Relaxed structures: Cmcm YBO3(100) on P42/mnm TiO2(110)

1 cell of YBO3(100) on 3 of TiO2(110), with [010] along [1-10]; the film is strained by +0.6% and −0.5% in the plane and +0.0% along its normal. The learned potential PET-MAD placed the film on the substrate, for up to three pairs of terminations. DFT then relaxed up to 6 Å on each side of the interface, with the rest of the substrate held and the rest of the film rigid, and the same atoms of each slab alone.

The interface (24 B, 144 O, 36 Ti and 24 Y atoms), relaxed in r2SCAN+rVV10:
228
Lattice="0 6.4877 0 -8.8722 0 0 0 0 56" pbc="T T F"
O -8.862 6.484 7.284
O -5.905 6.484 7.284
O -2.947 6.484 7.284
Ti -7.375 0.003 8.345
Ti -4.418 0.003 8.345
Ti -1.461 0.003 8.345
O -7.389 2.026 8.412
O -4.431 2.026 8.412
O -1.474 2.026 8.412
O -7.388 4.46 8.417
O -4.43 4.46 8.417
O -1.473 4.46 8.417
Ti -8.869 3.245 8.739
Ti -5.911 3.245 8.739
Ti -2.954 3.245 8.739
O -5.915 0.003 9.822
O -2.957 0.003 9.822
O 0 0.003 9.822
O -5.915 3.242 10.536
O -2.957 3.242 10.536
O 0 3.242 10.536
Ti -8.861 6.487 11.674
Ti -5.903 6.487 11.674
Ti -2.946 6.487 11.674
O -7.394 1.298 11.783
O -4.436 1.298 11.783
O -1.479 1.298 11.783
O -7.394 5.187 11.783
O -4.437 5.187 11.783
O -1.48 5.187 11.783
Ti -7.394 3.243 11.895
Ti -4.437 3.243 11.895
Ti -1.479 3.243 11.895
O -5.915 3.244 13.07
O -2.957 3.244 13.07
O 0 3.244 13.07
O -5.915 0 13.774
O -2.957 0 13.774
O 0 0 13.774
Ti -7.394 0 15.044
Ti -4.436 0 15.044
Ti -1.479 0 15.044
O -7.394 1.974 15.044
O -4.436 1.974 15.044
O -1.479 1.974 15.044
Ti -5.915 3.244 15.044
Ti -2.957 3.244 15.044
Ti 0 3.244 15.044
O -7.394 4.514 15.044
O -4.436 4.514 15.044
O -1.479 4.514 15.044
O -5.915 0 16.314
O -2.957 0 16.314
O 0 0 16.314
O -5.915 3.244 17.018
O -2.957 3.244 17.018
O 0 3.244 17.018
Ti -5.915 0 18.288
Ti -2.957 0 18.288
Ti 0 0 18.288
O -7.394 1.27 18.288
O -4.436 1.27 18.288
O -1.479 1.27 18.288
Ti -7.394 3.244 18.288
Ti -4.436 3.244 18.288
Ti -1.479 3.244 18.288
O -7.394 5.218 18.288
O -4.436 5.218 18.288
O -1.479 5.218 18.288
O -5.915 3.244 19.558
O -2.957 3.244 19.558
O 0 3.244 19.558
O -5.915 0 20.262
O -2.957 0 20.262
O 0 0 20.262
Ti -7.39 0.007 21.376
O -7.393 1.961 21.54
O -4.438 1.966 21.534
O -1.475 1.971 21.528
Ti -2.954 3.23 21.55
Ti -8.86 3.253 21.524
O -7.398 4.53 21.542
O -4.436 4.52 21.534
O -1.472 4.518 21.537
Ti -1.561 0.001 21.563
Ti -5.902 3.243 21.616
Ti -4.362 6.478 21.592
O -0.008 0.02 22.825
O -2.954 6.485 22.777
O -5.906 6.481 22.856
O -8.871 3.238 23.48
O -5.891 3.249 23.506
O -2.974 3.243 23.494
Ti -0.028 0.009 24.609
Ti -1.471 3.349 24.746
Ti -5.898 6.472 24.66
Ti -7.453 3.268 24.876
Ti -4.413 3.276 24.882
O -7.412 5.224 24.873
O -7.394 1.192 24.965
O -4.417 1.227 24.96
O -1.478 1.211 25.038
O -1.488 5.257 24.985
O -4.434 5.258 25.074
Ti -2.983 0.085 25.484
O -0.048 3.139 25.976
O -5.912 3.171 25.988
O -2.913 3.24 26.022
O -3.044 0.367 27.293
O -5.466 0.488 27.798
Y -1.786 2.75 27.908
O -7.25 4.722 27.905
O -0.908 4.787 27.994
Y -6.324 2.606 28.062
B -4.163 0.745 28.264
O -3.984 2.213 28.49
B -8.486 4.428 28.499
O -8.512 2.871 28.622
O -3.934 0.051 29.591
Y -6.253 5.792 29.606
O -0.963 1.323 29.746
O -7.274 1.3 29.829
B -8.542 2.006 29.82
B -4.034 2.995 29.777
O -5.312 3.699 29.785
O -2.779 3.714 29.815
O -8.43 5.007 29.905
Y -1.766 5.724 29.853
O -4.061 2.104 30.965
B -4.045 0.608 31.057
O -8.543 2.83 31.059
B -8.478 4.337 31.219
O -5.293 0.21 31.64
O -2.82 0.248 31.729
Y -6.289 2.479 31.721
Y -1.859 2.47 31.721
O -0.885 4.7 31.803
O -7.253 4.614 31.891
O -0.86 1.436 33.445
O -2.801 3.51 33.447
O -7.234 1.458 33.451
O -5.299 3.491 33.451
Y -6.267 5.716 33.512
Y -1.829 5.718 33.507
B -8.481 1.088 34.07
B -4.051 3.863 34.07
O -4.05 5.356 34.202
O -8.483 6.081 34.203
O -5.317 0.425 35.434
O -2.774 0.432 35.435
O -8.487 1.716 35.436
Y -6.266 2.473 35.435
Y -1.831 2.473 35.434
O -4.049 3.235 35.435
O -7.22 4.518 35.435
O -0.889 4.516 35.436
B -8.489 5.225 35.435
B -4.044 6.211 35.435
O -4.051 5.357 36.667
O -8.482 6.08 36.668
B -8.481 1.087 36.801
B -4.051 3.862 36.8
O -0.86 1.435 37.424
O -7.234 1.46 37.418
O -5.299 3.489 37.419
O -2.801 3.51 37.422
Y -6.267 5.716 37.359
Y -1.829 5.718 37.362
O -5.299 0.247 39.102
O -2.801 0.266 39.098
O -7.234 4.702 39.103
O -0.86 4.68 39.097
Y -6.267 2.473 39.164
Y -1.829 2.474 39.159
B -4.051 0.619 39.721
B -8.481 4.332 39.722
O -4.05 2.112 39.854
O -8.483 2.837 39.855
O -7.22 1.274 41.086
O -0.889 1.273 41.087
B -8.489 1.981 41.086
B -4.044 2.968 41.086
O -5.317 3.669 41.086
O -2.774 3.676 41.087
O -8.487 4.959 41.087
Y -6.266 5.717 41.087
Y -1.831 5.717 41.086
O -4.049 6.479 41.086
O -4.051 2.113 42.319
O -8.482 2.836 42.32
B -4.051 0.618 42.452
B -8.481 4.33 42.452
Y -6.267 2.472 43.01
Y -1.829 2.474 43.014
O -5.299 0.246 43.071
O -2.801 0.266 43.074
O -7.234 4.703 43.07
O -0.86 4.679 43.076
O -7.238 1.444 44.762
O -0.858 1.445 44.763
O -5.296 3.501 44.762
O -2.804 3.501 44.763
Y -6.268 5.717 44.773
Y -1.83 5.718 44.768
B -8.484 1.105 45.386
B -4.049 3.842 45.387
O -4.049 5.365 45.515
O -8.486 6.071 45.515
O -5.334 0.441 46.698
O -2.765 0.439 46.696
O -7.202 4.508 46.696
O -0.897 4.506 46.698
B -8.486 5.192 46.694
B -4.049 6.244 46.694
O -8.484 1.687 46.779
O -4.05 3.26 46.778
Y -6.267 2.476 46.925
Y -1.831 2.472 46.924
O -4.047 5.497 47.993
O -8.483 5.936 47.995
B -8.485 1.022 48.158
B -4.049 3.926 48.158
Y -6.267 5.719 48.401
Y -1.83 5.716 48.401
O -7.2 1.278 48.72
O -0.899 1.274 48.718
O -5.335 3.673 48.719
O -2.765 3.668 48.72

The strained slab of Cmcm YBO3(100) alone (24 B, 72 O and 24 Y atoms), relaxed in r2SCAN+rVV10:
120
Lattice="0 6.4877 0 -8.8722 0 0 0 0 34.56" pbc="T T F"
O -5.334 0.437 6.827
O -2.759 0.436 6.827
O -7.195 4.525 6.826
O -0.898 4.525 6.827
Y -6.264 2.481 7.143
Y -1.828 2.481 7.143
B -4.046 0.689 7.387
B -8.482 4.272 7.387
O -4.046 2.255 7.563
O -8.482 2.706 7.563
Y -6.264 5.725 8.631
Y -1.828 5.725 8.63
O -4.047 0.02 8.768
O -5.329 3.692 8.85
O -8.482 4.941 8.768
O -7.199 1.27 8.85
O -0.894 1.27 8.85
B -8.482 1.958 8.852
B -4.046 3.003 8.852
O -2.762 3.692 8.851
O -4.047 2.126 10.033
O -8.483 2.836 10.033
B -4.047 0.601 10.158
B -8.482 4.361 10.158
O -5.296 0.263 10.779
O -2.799 0.264 10.778
Y -6.264 2.481 10.767
Y -1.829 2.481 10.77
O -7.233 4.699 10.779
O -0.859 4.698 10.779
O -0.858 1.444 12.465
O -7.231 1.465 12.471
O -5.297 3.498 12.47
O -2.799 3.517 12.466
Y -6.265 5.724 12.532
Y -1.827 5.725 12.526
B -8.479 1.095 13.09
B -4.049 3.87 13.089
O -4.048 5.364 13.222
O -8.48 6.088 13.223
O -5.315 0.432 14.453
O -2.772 0.44 14.454
O -8.484 1.723 14.455
Y -6.263 2.48 14.455
Y -1.829 2.481 14.453
O -4.047 3.243 14.454
O -7.218 4.525 14.454
O -0.887 4.524 14.455
B -8.487 5.232 14.454
B -4.042 6.219 14.454
O -4.049 5.364 15.686
O -8.48 6.087 15.687
B -8.479 1.094 15.82
B -4.049 3.869 15.82
O -0.858 1.443 16.444
O -7.232 1.467 16.437
O -5.297 3.497 16.438
O -2.799 3.517 16.442
Y -6.265 5.723 16.378
Y -1.827 5.726 16.381
O -5.297 0.254 18.122
O -2.799 0.273 18.118
O -7.231 4.709 18.122
O -0.858 4.687 18.116
Y -6.265 2.48 18.183
Y -1.827 2.482 18.178
B -4.049 0.626 18.741
B -8.479 4.339 18.741
O -4.048 2.12 18.873
O -8.48 2.844 18.874
O -7.218 1.282 20.105
O -0.887 1.28 20.107
B -8.487 1.989 20.106
B -4.042 2.975 20.106
O -5.315 3.676 20.105
O -2.772 3.684 20.106
O -8.484 4.967 20.106
Y -6.263 5.724 20.106
Y -1.829 5.725 20.105
O -4.047 6.486 20.106
O -4.049 2.12 21.338
O -8.48 2.843 21.339
B -4.049 0.626 21.471
B -8.479 4.338 21.472
Y -6.265 2.479 22.03
Y -1.827 2.482 22.033
O -5.297 0.253 22.09
O -2.799 0.273 22.093
O -7.232 4.711 22.089
O -0.858 4.686 22.095
O -7.236 1.451 23.781
O -0.856 1.452 23.782
O -5.294 3.509 23.781
O -2.802 3.508 23.782
Y -6.265 5.725 23.792
Y -1.828 5.725 23.788
B -8.482 1.113 24.406
B -4.047 3.85 24.406
O -4.047 5.372 24.534
O -8.484 6.078 24.534
O -5.331 0.448 25.717
O -2.762 0.446 25.715
O -7.2 4.515 25.715
O -0.895 4.514 25.717
B -8.483 5.199 25.713
B -4.046 6.251 25.714
O -8.482 1.694 25.798
O -4.048 3.267 25.797
Y -6.265 2.483 25.945
Y -1.829 2.48 25.944
O -4.045 5.505 27.012
O -8.481 5.943 27.015
B -8.482 1.03 27.177
B -4.047 3.933 27.177
Y -6.265 5.727 27.421
Y -1.828 5.724 27.42
O -7.198 1.285 27.74
O -0.896 1.282 27.737
O -5.333 3.68 27.739
O -2.763 3.675 27.739
